Relaxed structures from a DFT study of an O vacancy near the interface of amorphous Al2O3 on amorphous InGa3Zn2O8

They can include metastable forms and reference structures, such as a clean host or a free molecule. Learned potentials proposed many of the starting structures, and made any amorphous part.

A periodic cell (Al52Ga30In10O157Zn20), relaxed in r2SCAN:
269
Lattice="11 0 0 0 11 0 0 0 25.3497" pbc="T T T"
O 7.91 9.396 0.11
O 5.478 7.281 0.348
O 0.277 9.918 0.321
Ga 8.193 3.748 0.475
In 2.498 4.016 0.494
Zn 3.545 0.742 0.713
Zn 7.632 0.334 0.769
Ga 5.559 5.43 0.827
Ga 3.45 7.493 0.9
O 3.708 5.589 0.997
O 1.535 7.556 1.006
Ga 9.562 9.069 0.971
O 8.897 5.383 1.142
O 6.071 3.259 1.226
In 10.968 6.149 1.227
O 3.001 2.373 1.655
O 3.27 10.111 1.662
O 8.917 2.693 1.781
Zn 10.878 2.82 1.821
O 0.359 0.929 1.868
Zn 1.403 10.12 1.989
O 8.985 10.545 2.113
O 6.292 0.366 2.17
O 0.849 4.426 2.247
O 9.853 7.749 2.304
Ga 6.1 2.102 2.645
O 5.989 5.627 2.666
O 3.965 7.869 2.696
Zn 8.254 6.386 2.753
O 7.224 8.051 2.918
Ga 10.19 0.351 3.31
Ga 5.624 7.361 3.375
Ga 3.843 9.851 3.399
Ga 2.852 2.047 3.459
Zn 8.757 3.632 3.451
In 7.278 10.028 3.496
O 0.34 9.816 3.636
O 0.945 6.7 3.749
O 4.667 2.562 3.814
Zn 4.826 4.62 3.84
Ga 10.702 8.039 3.948
O 2.804 0.33 4.019
O 7.248 2.469 4.033
Ga 1.297 4.812 4.043
Zn 2.777 7.154 4.217
O 9.99 1.956 4.314
O 8.692 5.293 4.309
O 5.405 9.745 4.357
O 1.775 2.976 4.56
O 3.134 5.256 4.574
O 8.758 10.726 4.85
O 2.96 8.906 4.982
Zn 1.615 10.333 5.144
O 5.204 7.236 5.169
Ga 8.31 1.54 5.296
Ga 5.533 2.483 5.537
O 5.893 4.314 5.554
O 10.022 7.983 5.624
O 0.531 4.742 5.783
Zn 10.66 2.987 5.94
Ga 4.61 8.858 5.973
O 6.643 1.104 6.097
In 7.797 5.064 6.234
Zn 4.787 5.851 6.39
O 8.711 2.929 6.537
In 2.442 3.87 6.528
Zn 10.754 6.339 6.605
O 4.067 2.448 6.693
In 9.136 9.576 6.683
O 0.569 10.29 6.709
O 4.534 10.457 6.975
O 7.09 9.153 7.161
O 0.938 2.496 7.438
Ga 6.321 10.805 7.416
O 9.199 5.778 7.524
O 1.32 7.064 7.508
O 6.31 6.002 7.639
Zn 1.497 0.632 7.731
O 3.639 5.104 7.738
O 4.217 8.05 7.759
Ga 0.855 8.759 7.818
O 8.816 0.275 8.04
Ga 4.428 1.924 8.415
In 8.012 2.247 8.513
O 10.109 8.925 8.533
O 6.111 1.184 8.701
Zn 2.898 6.721 8.693
Ga 3.858 9.791 8.653
In 6.196 7.827 8.75
O 3.125 0.744 8.871
Ga 5.449 4.835 8.948
O 2.048 9.492 8.957
Ga 0.365 2.747 9.221
O 7.125 4.029 9.18
Zn 8.787 5.133 9.27
O 9.646 3.237 9.544
O 4.496 3.295 9.641
O 5.5 9.716 9.588
O 0.244 0.877 9.707
Ga 9.595 10.896 9.736
O 1.623 3.975 9.807
O 4.859 6.323 9.946
O 7.769 7.346 10.012
Ga 9.497 7.921 9.952
Zn 1.898 0.034 10.348
O 10.046 6.244 10.431
Zn 6.307 0.238 10.55
O 8.215 0.978 10.555
O 2.15 6.945 10.637
Ga 3.089 3.36 10.801
O 9.8 9.478 11.034
In 0.776 5.429 11.144
O 3.01 9.836 11.343
O 2.462 1.778 11.531
In 9.132 2.568 11.64
Zn 7.863 6.28 11.723
Ga 4.436 6.378 11.737
Ga 2.209 8.321 11.891
O 0.006 3.509 11.973
O 3.538 4.684 12.035
O 5.344 1.036 12.055
O 8.24 4.439 12.188
O 6.09 6.853 12.435
Zn 3.675 0.229 12.488
Ga 1.072 1.594 12.785
O 10.294 1.103 12.868
Ga 9.862 9.091 12.862
O 3.511 7.48 12.971
O 8.534 7.786 13.028
O 0.665 8.349 13.032
O 0.639 5.648 13.29
Ga 6.194 1.859 13.41
O 1.977 0.109 13.495
Ga 6.761 8.209 13.525
O 8.034 2.111 13.675
O 5.986 3.665 13.722
Al 0.063 4.058 13.664
Zn 4.105 4.134 13.748
O 6.586 9.999 13.784
Al 7.835 4.058 13.856
O 1.285 2.865 14.089
Al 0.743 7.06 14.28
O 9.715 10.018 14.458
Ga 9.463 0.937 14.597
O 9.581 4.036 14.621
O 7.519 5.565 14.833
Al 3.769 7.487 14.772
O 4.222 5.694 15.026
O 5.531 1.335 15.127
O 5.783 7.593 15.101
O 3.4 9.284 15.1
Al 2.045 10.478 15.097
O 2.13 6.795 15.289
Al 6.503 10.822 15.303
O 10.389 7.281 15.361
O 3.316 3.421 15.511
Al 5.891 5.764 15.625
Al 8.825 6.484 15.691
Al 1.507 2.517 15.838
O 8.082 0.36 15.93
Al 2.596 5.132 15.903
Al 9.982 8.994 15.95
O 2.339 0.945 16.037
O 10.585 1.893 15.954
O 0.736 9.657 16.01
Al 4.831 2.688 16.145
O 8.296 8.183 16.091
O 0.908 4.285 16.169
Al 9.909 3.578 16.39
O 5.853 4.109 16.5
O 5.795 9.803 16.539
Al 6.615 8.18 16.722
Al 4.125 9.351 16.721
O 9.076 5.199 16.943
O 8.175 2.885 16.952
O 4.174 7.661 17.096
O 6.732 6.34 17.201
Al 7.388 4.432 17.345
Al 8.044 1.225 17.467
O 4.397 1.953 17.66
O 2.75 5.306 17.659
Al 1.258 9.633 17.715
O 3.013 10.212 17.67
O 1.649 2.521 17.806
Al 2.774 1.034 17.887
O 10.257 9.118 18.039
O 10.41 3.474 18.222
Al 1.276 4.337 18.227
Al 2.988 6.98 18.189
O 1.525 7.981 18.209
O 6.617 0.643 18.371
O 9.437 0.812 18.477
Al 0.016 1.787 18.485
O 6.936 8.515 18.453
O 0.99 0.177 18.562
O 0.25 5.773 18.562
Al 10.851 7.48 18.848
Al 9.593 5.083 18.873
Al 7.344 6.82 18.924
O 7.636 4.762 19.083
O 9.098 6.877 19.08
Al 5.205 1.584 19.204
Al 6.446 10.033 19.305
Al 9.529 10.235 19.309
O 3.458 0.969 19.676
O 4.824 9.297 19.692
O 3.512 6.793 19.862
O 1.933 4.189 20.089
O 6.077 6.413 20.127
O 0.519 1.855 20.216
O 6.058 2.897 20.175
O 8.008 10.081 20.194
Al 1.085 0.13 20.431
Al 6.355 4.688 20.546
O 5.697 0.429 20.644
O 9.98 4.755 20.609
O 0.252 7.659 20.58
O 2.25 9.733 20.626
Al 3.896 10.504 20.604
Al 4.989 7.774 20.702
O 10.53 10.315 20.723
Al 2.959 5.44 20.846
Al 1.251 3.017 21.249
Al 10.94 6.095 21.395
Al 6.68 1.741 21.453
O 4.448 4.665 21.526
Al 1.804 8.129 21.512
O 6.301 8.535 21.689
Al 7.636 9.567 21.847
O 8.409 2.196 21.926
Al 9.201 3.846 21.93
O 7.496 4.69 21.945
O 1.703 6.189 21.868
O 3.668 8.062 21.998
O 1.092 0.376 22.234
O 2.685 2.495 22.294
O 0.018 3.49 22.448
Al 10.705 10.18 22.534
Al 4.195 3.362 22.683
O 9.773 6.229 22.695
O 9.145 9.139 22.651
O 3.906 10.789 22.654
O 7.2 0.147 22.759
O 5.6 2.209 22.823
O 0.859 8.806 23.013
Al 2.463 0.887 23.087
Al 8.538 1.228 23.448
Al 4.011 8.993 23.405
Al 5.534 0.201 23.543
Al 7.778 5.397 23.548
Al 9.341 7.653 23.555
O 10.026 0.384 23.836
O 9.07 4.124 23.963
O 7.677 7.112 23.986
Al 10.86 3.885 24.146
O 5.549 9.468 24.105
O 4.14 3.559 24.426
O 2.043 0.745 24.74
O 6.646 4.612 24.732
O 2.945 8.508 24.66
O 7.633 1.917 24.818
Al 5.755 2.727 24.846
Al 1.092 8.467 24.826
O 0.911 5.041 24.897
Al 6.649 8.296 24.896
O 5.137 1.035 25.014
O 10.314 7.751 24.998
O 0.038 2.509 25.173
Al 0.314 0.748 25.284

A periodic cell (Al52Ga30In10O157Zn20, charge +2), relaxed in HSE06:
269
Lattice="11 0 0 0 11 0 0 0 25.3497" pbc="T T T"
O 7.898 9.375 0.147
O 5.5 7.264 0.347
O 0.274 9.914 0.348
Ga 8.257 3.772 0.441
In 2.559 4.018 0.46
Zn 7.575 0.294 0.748
Zn 3.535 0.769 0.686
Ga 5.588 5.416 0.831
Ga 3.468 7.474 0.878
O 3.737 5.578 1.006
O 1.548 7.512 0.979
Ga 9.563 9.062 0.979
O 6.008 3.261 1.233
O 8.933 5.396 1.18
In 10.971 6.148 1.201
O 2.948 2.392 1.663
O 3.255 10.177 1.705
O 8.911 2.738 1.795
Zn 10.887 2.846 1.784
O 0.328 0.948 1.867
Zn 1.394 10.188 1.991
O 8.966 10.535 2.143
O 6.302 0.378 2.205
O 0.79 4.463 2.302
O 9.877 7.757 2.322
Ga 6.102 2.117 2.639
O 5.993 5.643 2.674
O 3.98 7.895 2.667
Zn 8.282 6.404 2.781
O 7.244 8.05 2.996
Ga 10.173 0.377 3.289
Zn 8.707 3.656 3.446
Ga 5.621 7.376 3.363
Ga 3.845 9.89 3.413
Ga 2.852 2.07 3.466
In 7.276 10.03 3.499
O 0.326 9.859 3.649
O 4.668 2.579 3.814
Zn 4.834 4.633 3.838
O 0.954 6.741 3.826
O 7.232 2.463 4.049
Ga 10.714 8.078 3.956
O 2.816 0.368 4.057
Ga 1.297 4.846 4.059
Zn 2.806 7.171 4.181
O 9.974 1.926 4.346
O 8.657 5.285 4.348
O 5.408 9.748 4.358
O 1.789 3 4.577
O 3.14 5.265 4.561
O 8.699 10.721 4.893
O 2.96 8.93 4.96
Zn 1.612 10.345 5.139
O 5.155 7.245 5.151
Ga 8.294 1.539 5.304
Ga 5.528 2.492 5.53
O 5.894 4.317 5.569
O 10.011 8.03 5.623
O 0.538 4.742 5.798
Zn 10.648 3.003 5.957
Ga 4.588 8.863 5.963
O 6.632 1.134 6.13
In 7.769 5.046 6.259
Zn 4.765 5.865 6.389
In 2.435 3.859 6.517
O 8.713 2.907 6.551
Zn 10.745 6.361 6.594
O 4.079 2.474 6.701
In 9.124 9.588 6.702
O 0.578 10.312 6.71
O 4.526 10.456 6.965
O 7.102 9.186 7.197
Ga 6.293 10.813 7.422
O 0.945 2.512 7.461
O 9.193 5.754 7.491
O 1.301 7.101 7.498
O 6.28 6.023 7.637
O 3.589 5.114 7.707
Zn 1.465 0.631 7.793
O 4.21 8.064 7.762
Ga 0.846 8.786 7.822
O 8.858 0.285 8.061
Ga 4.44 1.947 8.417
In 8.029 2.233 8.527
O 10.1 8.913 8.513
Ga 3.852 9.805 8.644
O 6.118 1.197 8.704
Zn 2.863 6.718 8.69
In 6.174 7.837 8.76
O 3.146 0.765 8.865
O 2.04 9.551 8.933
Ga 5.453 4.853 8.954
O 7.127 4.027 9.079
Ga 0.373 2.768 9.247
Zn 8.798 5.136 9.255
O 9.648 3.234 9.543
O 4.481 3.327 9.623
O 5.501 9.741 9.561
O 0.268 0.89 9.694
O 1.615 3.989 9.841
Ga 9.614 10.931 9.762
Ga 9.477 7.938 9.944
O 4.857 6.322 9.953
O 7.761 7.34 9.978
Zn 1.955 0.083 10.377
O 10.041 6.264 10.4
Zn 6.303 0.259 10.559
O 8.235 1.01 10.55
O 2.104 6.946 10.622
Ga 3.091 3.376 10.818
O 9.789 9.495 11.013
In 0.741 5.445 11.167
O 3.01 9.818 11.341
O 2.458 1.787 11.528
In 9.151 2.58 11.676
Zn 7.867 6.304 11.746
Ga 4.465 6.367 11.759
Ga 2.216 8.301 11.895
O 10.989 3.549 11.981
O 3.585 4.676 12.039
O 5.356 1.026 12.073
O 8.223 4.441 12.167
O 6.101 6.888 12.428
Zn 3.718 0.161 12.529
Ga 1.111 1.576 12.828
O 10.329 1.114 12.858
Ga 9.873 9.099 12.859
O 3.513 7.465 12.967
O 8.527 7.828 12.985
O 0.659 8.339 13.009
O 0.64 5.656 13.286
Ga 6.211 1.853 13.431
O 2.018 0.098 13.513
Ga 6.767 8.225 13.548
O 8.053 2.105 13.64
O 6.008 3.657 13.714
Al 0.076 4.064 13.687
Zn 4.132 4.14 13.772
Al 7.841 4.072 13.848
O 6.574 10.012 13.797
O 1.31 2.876 14.083
Al 0.741 7.064 14.283
O 9.727 10.028 14.445
Ga 9.473 0.945 14.597
O 9.578 4.033 14.611
O 7.529 5.581 14.822
Al 3.771 7.482 14.789
O 4.234 5.699 15.032
O 5.54 1.341 15.132
O 5.795 7.596 15.105
O 3.414 9.28 15.097
Al 2.063 10.476 15.127
O 2.131 6.786 15.277
O 10.376 7.287 15.343
Al 6.506 10.824 15.323
O 3.33 3.427 15.516
Al 5.904 5.77 15.633
Al 8.818 6.49 15.715
Al 1.511 2.525 15.844
O 8.088 0.371 15.924
O 10.588 1.9 15.923
Al 2.6 5.132 15.912
Al 9.988 8.999 15.942
O 2.341 0.957 16.039
O 0.74 9.653 16.008
O 0.91 4.286 16.147
O 8.302 8.198 16.085
Al 4.838 2.693 16.161
Al 9.911 3.573 16.389
O 5.87 4.112 16.495
O 5.799 9.798 16.551
Al 6.627 8.182 16.729
Al 4.129 9.339 16.726
O 9.083 5.193 16.941
O 8.187 2.883 16.956
O 4.16 7.647 17.078
O 6.757 6.343 17.194
Al 7.4 4.427 17.347
Al 8.055 1.224 17.471
O 3.005 10.21 17.648
O 4.405 1.952 17.668
O 2.742 5.306 17.663
Al 1.251 9.629 17.717
O 1.65 2.523 17.804
Al 2.779 1.033 17.889
O 10.267 9.117 18.039
O 10.422 3.473 18.218
Al 1.276 4.336 18.237
Al 2.985 6.977 18.194
O 1.527 7.982 18.22
O 6.629 0.641 18.378
O 9.451 0.81 18.472
Al 0.028 1.787 18.495
O 6.939 8.505 18.458
O 0.998 0.176 18.567
O 0.256 5.772 18.569
Al 9.601 5.086 18.869
Al 7.352 6.812 18.929
Al 10.857 7.48 18.855
O 7.639 4.763 19.082
O 9.106 6.873 19.076
Al 5.215 1.577 19.209
Al 6.454 10.027 19.304
Al 9.538 10.236 19.305
O 3.47 0.959 19.671
O 4.83 9.293 19.689
O 3.522 6.79 19.864
O 1.938 4.189 20.096
O 6.091 6.409 20.14
O 0.532 1.849 20.222
O 6.066 2.891 20.19
O 8.015 10.076 20.19
Al 1.087 0.123 20.434
Al 6.368 4.683 20.548
O 9.983 4.754 20.605
O 0.254 7.655 20.59
O 2.256 9.733 20.642
Al 3.901 10.496 20.593
O 5.701 0.424 20.654
Al 4.996 7.772 20.703
O 10.534 10.308 20.722
Al 2.966 5.439 20.848
Al 1.262 3.014 21.246
Al 10.946 6.088 21.39
Al 6.686 1.734 21.458
O 4.449 4.657 21.533
Al 1.809 8.121 21.513
O 6.296 8.543 21.695
Al 7.637 9.566 21.839
O 8.413 2.192 21.942
Al 9.209 3.834 21.909
O 1.706 6.185 21.87
O 7.511 4.677 21.954
O 3.668 8.057 22.004
O 1.081 0.367 22.24
O 2.685 2.49 22.309
O 0.018 3.486 22.44
Al 10.704 10.168 22.527
Al 4.206 3.347 22.674
O 9.781 6.212 22.706
O 9.144 9.136 22.651
O 3.904 10.789 22.672
O 7.206 0.142 22.767
O 5.609 2.194 22.838
O 0.855 8.796 23.029
Al 2.455 0.876 23.082
Al 4.016 8.998 23.401
Al 5.533 0.202 23.533
Al 8.538 1.221 23.453
Al 7.814 5.404 23.537
Al 9.361 7.652 23.546
O 10.018 0.363 23.846
O 9.092 4.13 23.996
O 7.697 7.112 23.982
Al 10.877 3.865 24.132
O 5.553 9.466 24.108
O 4.168 3.555 24.421
O 2.027 0.758 24.738
O 2.961 8.527 24.68
O 7.641 1.906 24.836
Al 5.781 2.712 24.847
O 6.705 4.611 24.769
Al 1.101 8.471 24.832
O 0.938 4.98 24.927
Al 6.653 8.284 24.873
O 5.159 1.02 25.028
O 10.313 7.754 25.009
O 10.992 2.491 25.165
Al 0.292 0.74 25.259

A periodic cell (Al52Ga30In10O157Zn20, charge +2), relaxed in HSE06:
269
Lattice="11 0 0 0 11 0 0 0 25.3497" pbc="T T T"
O 0.15 9.909 0.28
In 2.409 3.947 0.436
Ga 5.386 5.519 0.537
Zn 7.306 0.106 0.616
Ga 8.091 3.592 0.564
Zn 3.518 0.698 0.681
Ga 9.41 9.011 0.89
O 3.568 5.595 0.976
O 6.156 3.139 1.218
O 8.769 5.261 1.192
In 10.746 6.091 1.195
Ga 2.979 7.339 1.192
O 1.196 7.66 1.278
O 2.922 2.358 1.647
O 3.141 10.151 1.745
O 0.278 0.904 1.816
O 8.977 2.629 1.848
Zn 10.903 2.814 1.773
Zn 1.265 10.045 1.94
O 8.833 10.462 2.067
O 6.163 0.268 2.182
O 0.726 4.476 2.28
O 9.672 7.704 2.292
O 5.824 5.712 2.42
Ga 6.067 2.013 2.622
Zn 8.076 6.332 2.712
O 3.831 7.859 2.732
O 7.092 8.004 2.959
Ga 10.059 0.356 3.172
Ga 2.807 2.037 3.445
Ga 5.483 7.359 3.387
Zn 8.7 3.586 3.458
Ga 3.742 9.886 3.452
In 7.192 9.969 3.477
O 0.199 9.827 3.606
Zn 4.777 4.62 3.683
O 4.631 2.563 3.758
O 0.853 6.73 3.93
Ga 10.574 8.041 3.892
O 7.187 2.393 4.03
Ga 1.23 4.83 4.034
O 2.769 0.367 4.118
O 8.555 5.249 4.286
O 9.922 1.84 4.352
Zn 2.688 7.146 4.404
O 5.321 9.673 4.358
O 1.725 2.974 4.534
O 3.083 5.231 4.467
O 8.591 10.665 4.868
O 2.872 8.937 5.029
Zn 1.47 10.335 5.084
O 5.05 7.196 5.179
Ga 8.242 1.479 5.301
O 5.86 4.337 5.444
Ga 5.51 2.5 5.468
O 9.892 8.004 5.578
O 0.457 4.694 5.766
Zn 10.607 2.938 5.936
Ga 4.528 8.847 5.993
O 6.573 1.122 6.123
In 7.742 5.025 6.209
Zn 4.735 5.76 6.397
O 8.659 2.886 6.532
In 2.375 3.819 6.461
Zn 10.695 6.357 6.51
O 4.079 2.5 6.664
In 9.073 9.569 6.677
O 0.478 10.318 6.683
O 4.497 10.444 6.985
O 7.055 9.165 7.199
O 0.926 2.466 7.431
O 9.154 5.743 7.45
O 1.23 7.13 7.43
Ga 6.265 10.808 7.431
O 3.424 5.135 7.621
O 6.248 5.934 7.65
Zn 1.471 0.584 7.768
O 4.181 8.053 7.803
Ga 0.79 8.805 7.79
O 8.818 0.275 8.04
Ga 4.433 1.965 8.376
In 8.04 2.225 8.531
O 10.058 8.939 8.52
Zn 2.781 6.702 8.62
O 6.109 1.215 8.699
Ga 3.836 9.807 8.669
In 6.154 7.818 8.752
O 3.142 0.799 8.866
O 2 9.607 8.864
Ga 5.572 4.835 9.061
Ga 0.397 2.744 9.22
O 7.202 4.008 9.217
Zn 8.862 5.122 9.226
O 9.684 3.225 9.528
O 4.486 3.36 9.577
O 5.499 9.748 9.56
O 0.258 0.879 9.685
Ga 9.612 10.907 9.728
O 1.62 3.977 9.837
O 4.909 6.305 9.976
O 7.748 7.348 9.978
Ga 9.461 7.945 9.952
Zn 1.94 0.109 10.367
O 10.043 6.268 10.387
Zn 6.312 0.27 10.546
O 8.253 1.008 10.539
O 2.072 6.953 10.569
Ga 3.111 3.389 10.8
O 9.803 9.495 11.016
In 0.739 5.437 11.157
O 3.004 9.822 11.294
O 2.484 1.8 11.526
In 9.175 2.579 11.668
Zn 7.9 6.301 11.745
Ga 4.522 6.357 11.77
Ga 2.221 8.293 11.85
O 0.018 3.542 11.992
O 3.625 4.673 12.035
O 5.377 1.036 12.067
O 8.28 4.452 12.188
Zn 3.73 0.17 12.487
O 6.142 6.885 12.455
Ga 1.142 1.599 12.835
O 10.363 1.121 12.866
O 3.535 7.471 12.921
Ga 9.908 9.108 12.862
O 8.569 7.83 12.985
O 0.693 8.341 13.003
O 0.655 5.662 13.282
Ga 6.242 1.869 13.418
O 2.051 0.11 13.505
O 8.085 2.116 13.636
Ga 6.819 8.239 13.556
O 6.044 3.675 13.709
Al 0.101 4.068 13.695
Zn 4.162 4.143 13.779
O 6.638 10.03 13.788
Al 7.88 4.082 13.862
O 1.344 2.89 14.103
Al 0.769 7.068 14.282
O 9.78 10.031 14.454
Ga 9.521 0.952 14.602
O 9.616 4.031 14.639
Al 3.801 7.487 14.73
O 7.572 5.596 14.838
O 4.278 5.719 15.028
O 5.591 1.362 15.126
O 5.825 7.618 15.101
O 3.439 9.272 15.075
Al 2.095 10.486 15.118
O 2.176 6.796 15.26
Al 6.565 10.85 15.312
O 10.414 7.294 15.356
O 3.381 3.444 15.527
Al 5.946 5.799 15.642
Al 8.851 6.508 15.742
O 8.145 0.393 15.923
O 10.63 1.903 15.94
Al 1.569 2.535 15.866
Al 2.656 5.159 15.938
O 2.393 0.955 16.047
Al 10.034 9.006 15.958
O 0.79 9.66 16.021
O 8.337 8.217 16.104
Al 4.894 2.709 16.164
O 0.983 4.301 16.186
Al 9.94 3.566 16.414
O 5.913 4.139 16.498
O 5.837 9.826 16.52
Al 6.647 8.212 16.742
Al 4.177 9.348 16.684
O 8.22 2.894 17.001
O 9.117 5.2 16.962
O 4.262 7.686 17.143
O 6.794 6.38 17.209
Al 7.428 4.448 17.372
Al 8.12 1.223 17.484
O 4.468 1.967 17.669
O 2.808 5.346 17.693
Al 1.323 9.631 17.726
O 3.088 10.203 17.66
O 1.713 2.521 17.82
Al 2.853 1.028 17.908
O 10.326 9.119 18.06
O 10.474 3.469 18.22
Al 1.323 4.35 18.231
Al 3.081 7.015 18.249
O 1.601 7.988 18.232
O 6.69 0.636 18.365
O 9.501 0.788 18.506
Al 0.09 1.781 18.52
O 6.951 8.563 18.467
O 1.078 0.167 18.589
O 0.298 5.784 18.567
Al 9.641 5.111 18.865
Al 10.93 7.494 18.879
Al 7.4 6.871 18.95
O 7.647 4.837 19.096
O 9.159 6.907 19.086
Al 5.284 1.608 19.214
Al 9.578 10.207 19.344
Al 6.525 10.09 19.357
O 3.574 0.929 19.666
O 3.615 6.844 19.93
O 1.961 4.226 20.108
O 5.058 9.304 20.088
O 0.608 1.837 20.233
O 6.07 2.99 20.16
O 6.218 6.526 20.274
O 8.056 9.977 20.272
Al 1.157 0.093 20.457
O 5.861 0.539 20.649
Al 6.412 4.748 20.571
O 10.033 4.723 20.572
O 0.361 7.626 20.607
O 2.355 9.701 20.704
O 10.593 10.287 20.739
Al 3.97 10.558 20.748
Al 3.031 5.458 20.849
Al 5.066 7.747 20.958
Al 1.285 3.033 21.261
Al 0.093 6.016 21.338
Al 6.667 1.896 21.487
O 4.507 4.73 21.56
Al 1.894 8.12 21.611
O 8.411 2.184 21.949
Al 9.255 3.842 21.909
O 7.571 4.674 21.948
O 1.812 6.173 21.906
Al 7.725 9.584 21.952
O 1.131 0.37 22.246
O 3.764 7.949 22.233
O 6.499 8.397 22.296
O 2.682 2.588 22.354
O 0.029 3.476 22.445
O 3.973 0.082 22.512
Al 10.761 10.177 22.556
Al 4.205 3.442 22.724
O 10.042 6.078 22.713
O 9.242 9.085 22.686
O 7.165 0.082 22.89
O 5.68 2.435 22.873
Al 2.504 0.921 23.076
O 0.874 8.781 23.071
Al 8.506 1.22 23.467
Al 9.49 7.513 23.451
Al 5.413 0.03 23.551
Al 7.763 5.24 23.606
O 10.034 0.428 23.814
Al 4.183 8.144 23.915
O 9.06 4.04 24.02
O 7.901 6.922 23.974
Al 10.85 3.933 24.122
Al 6.709 8.232 24.256
O 5.31 9.447 24.272
O 4.114 3.605 24.491
O 2.044 0.678 24.721
O 6.579 4.532 24.732
Al 5.765 2.692 24.796
O 5.368 7.063 24.787
O 7.635 1.864 24.868
O 2.764 8.168 24.867
Al 0.965 8.435 24.877
O 5.129 1.014 24.978
O 0.859 5.091 24.951
O 10.276 7.678 25.003
Al 0.304 0.751 25.223
O 0.219 2.563 25.151
O 7.795 9.281 25.292
